Relaxed surfaces of Zn4Si10O23F2 (P21212)

Miller indices refer to the conventional cell with roughly a = 32.9 Å, b = 5.0 Å, c = 6.6 Å. A slab's termination, or an adsorbate's site, needn't be the most stable one. Unless it was free, the lattice is the bulk crystal's, which may come from another functional.

A (100) slab (4 F, 46 O, 20 Si and 8 Zn atoms), relaxed in r2SCAN:
78
Lattice="5.0343 0 0 0 6.6754 0 0 0 44.98" pbc="T T F"
O 4.769 3.672 6.97
O 4.773 6.401 7.225
Zn 2.986 3.372 7.297
O 1.973 5.003 7.401
Zn 2.972 6.63 7.519
Si 0.343 4.988 7.663
O 2.361 1.692 8.045
O 0.135 4.84 9.317
Si 2.212 1.947 9.646
O 3.232 3.167 9.992
O 0.711 2.349 10.06
Si 4.77 3.623 10.284
O 2.626 0.59 10.435
O 4.861 4.077 11.827
Si 2.724 0.293 12.029
O 4.223 6.571 12.43
O 1.702 5.818 12.472
F 2.36 1.64 12.767
Si 0.186 5.337 12.755
O 0.051 4.902 14.296
F 2.58 1.751 15.731
Si 4.828 5.409 15.799
O 3.31 5.943 15.927
O 0.791 6.628 16.176
Si 2.305 0.389 16.476
O 0.024 4.172 16.797
O 2.52 0.649 18.059
Si 0.266 3.701 18.312
O 1.787 3.18 18.46
O 4.297 2.493 18.689
Si 2.78 1.989 18.934
O 0.058 4.962 19.315
O 2.52 1.695 20.504
Si 4.678 5.02 20.889
O 3.058 5.024 21.06
Zn 2.166 0.043 21.476
Zn 2.157 3.347 21.525
O 0.24 3.69 21.622
O 0.247 6.346 21.608
O 2.764 0.33 23.372
O 2.757 2.986 23.358
Zn 4.674 3.329 23.455
Zn 4.683 6.633 23.504
O 0.541 1.652 23.92
Si 2.161 1.655 24.091
O 0.003 4.98 24.476
O 2.575 1.713 25.665
Si 0.263 4.686 26.046
O 1.779 4.182 26.291
O 4.304 3.496 26.52
Si 2.783 2.975 26.668
O 0.003 6.026 26.922
O 2.541 2.504 28.183
Si 4.822 6.286 28.504
O 3.308 0.047 28.804
O 0.793 0.733 29.053
Si 2.311 1.267 29.181
F 0.063 4.924 29.249
O 2.568 1.773 30.684
Si 2.704 1.339 32.225
F 4.878 5.036 32.213
O 1.706 0.104 32.55
O 4.22 0.857 32.508
Si 0.206 6.382 32.951
O 2.343 2.598 33.153
O 0.109 6.085 34.545
Si 2.253 3.052 34.696
O 3.228 4.327 34.92
O 0.715 3.509 34.988
Si 4.729 4.728 35.334
O 2.652 1.835 35.663
O 4.878 4.984 36.935
Si 2.861 1.687 37.317
Zn 0.455 0.046 37.461
O 4.49 1.673 37.579
Zn 0.469 3.303 37.683
O 2.256 0.274 37.755
O 2.252 3.003 38.01

A (001) slab (8 F, 92 O, 40 Si and 16 Zn atoms), relaxed in r2SCAN with the first 102 atoms held:
156
Lattice="5.0343 0 0 0 32.783 0 0 0 30.7787" pbc="T T F"
O 0.778 4.393 11.202
O 2.525 13.893 11.228
O 2.509 18.89 11.228
O 4.257 28.39 11.202
O 2.317 9.067 11.7
Si 2.29 12.374 11.694
Si 2.744 20.409 11.694
O 2.717 23.716 11.7
O 3.287 4.173 11.891
O 1.747 28.61 11.891
Zn 0.4 9.157 12.04
Zn 4.634 23.626 12.04
Zn 2.917 7.234 12.064
Zn 2.117 25.548 12.064
O 0.77 12.218 12.212
O 4.264 20.565 12.212
Si 4.808 4.017 12.41
O 4.834 7.324 12.403
O 0.2 25.459 12.403
Si 0.227 28.766 12.41
O 0.008 2.498 12.876
O 3.295 11.999 12.901
O 1.74 20.784 12.901
O 5.026 30.284 12.876
Si 4.811 11.744 13.403
Si 0.223 21.039 13.403
O 0 0 13.634
F 5.008 14.937 13.645
F 0.026 17.846 13.645
O 5.021 5.016 13.673
Si 0.397 6.591 13.734
O 2.016 6.767 13.739
O 0.031 10.172 13.692
O 5.003 22.611 13.692
O 3.018 26.016 13.739
Si 4.638 26.191 13.734
O 0.013 27.767 13.673
Si 0.247 1.512 14.12
Si 4.787 31.271 14.12
O 1.767 1.654 14.647
O 3.268 31.129 14.647
O 0.042 12.611 14.747
O 4.992 20.172 14.747
Si 0.254 14.193 15.007
Si 4.78 18.59 15.007
O 4.826 7.31 15.06
O 0.209 25.473 15.06
O 4.286 1.893 15.34
Zn 0.39 9.206 15.346
Zn 4.644 23.577 15.346
O 0.748 30.889 15.34
Zn 2.907 7.185 15.433
O 1.769 14.498 15.439
O 3.265 18.285 15.439
Zn 2.127 25.598 15.433
O 2.309 9.082 15.719
O 2.726 23.701 15.719
Si 2.771 2.198 15.772
Si 2.263 30.585 15.772
O 2.56 3.78 16.032
O 2.475 29.002 16.032
O 4.284 14.738 16.131
O 0.751 18.045 16.131
Si 2.764 14.88 16.658
Si 2.27 17.903 16.658
O 4.533 9.624 17.04
Si 2.914 9.8 17.045
Si 2.121 22.983 17.045
O 0.501 23.159 17.04
F 2.491 1.454 17.133
O 2.548 6.219 17.087
O 2.504 11.376 17.106
O 2.517 16.391 17.145
O 2.53 21.407 17.106
O 2.486 26.564 17.087
F 2.543 31.328 17.133
Si 2.294 4.647 17.376
Si 2.74 28.136 17.376
O 0.778 4.393 17.877
O 2.525 13.893 17.903
O 2.509 18.89 17.903
O 4.257 28.39 17.877
O 2.317 9.067 18.376
Si 2.29 12.374 18.369
Si 2.744 20.409 18.369
O 2.717 23.716 18.376
O 3.287 4.173 18.566
O 1.747 28.61 18.566
Zn 2.917 7.234 18.739
Zn 0.4 9.157 18.715
Zn 4.634 23.626 18.715
Zn 2.117 25.548 18.739
O 0.77 12.218 18.888
O 4.264 20.565 18.888
Si 4.808 4.017 19.085
O 4.834 7.324 19.078
O 0.2 25.459 19.078
Si 0.227 28.766 19.085
O 0.008 2.498 19.551
O 3.295 11.999 19.577
O 1.74 20.784 19.577
O 5.026 30.284 19.551
F 4.958 14.147 6.912
F 0.077 18.636 6.912
Si 0.187 13.754 8.419
Si 4.848 19.029 8.419
O 0.003 12.191 8.612
O 5.032 20.592 8.612
O 1.665 14.323 8.781
O 3.369 18.46 8.781
O 2.137 9.344 8.995
Zn 0.724 10.585 8.981
Zn 4.31 22.198 8.981
O 2.898 23.439 8.995
O 4.204 14.621 9.342
O 0.83 18.162 9.342
Si 2.712 14.83 9.887
Si 2.322 17.953 9.887
O 2.591 6.283 10.343
Si 2.92 9.778 10.309
O 2.517 16.391 10.296
Si 2.115 23.005 10.309
O 2.443 26.5 10.343
O 4.531 9.616 10.392
O 0.503 23.167 10.392
O 2.505 11.364 10.476
O 2.53 21.419 10.476
Si 2.229 4.975 11.039
Si 2.805 27.808 11.039
Si 4.746 11.416 19.739
Si 0.288 21.367 19.739
O 5.022 5.028 20.302
O 0.012 27.755 20.302
O 2.014 6.776 20.387
O 0.074 10.108 20.436
O 4.961 22.675 20.436
O 3.02 26.007 20.387
O 0 0 20.483
Si 0.403 6.613 20.47
Si 4.632 26.17 20.47
Si 0.195 1.561 20.891
Si 4.839 31.222 20.891
O 1.687 1.77 21.437
O 3.347 31.013 21.437
Zn 3.242 5.806 21.798
O 4.654 7.047 21.783
O 0.381 25.735 21.783
Zn 1.793 26.977 21.798
O 4.182 2.069 21.998
O 0.852 30.714 21.998
O 2.52 4.201 22.167
O 2.515 28.582 22.167
Si 2.704 2.637 22.359
Si 2.33 30.146 22.359
F 2.44 2.244 23.867
F 2.594 30.539 23.867
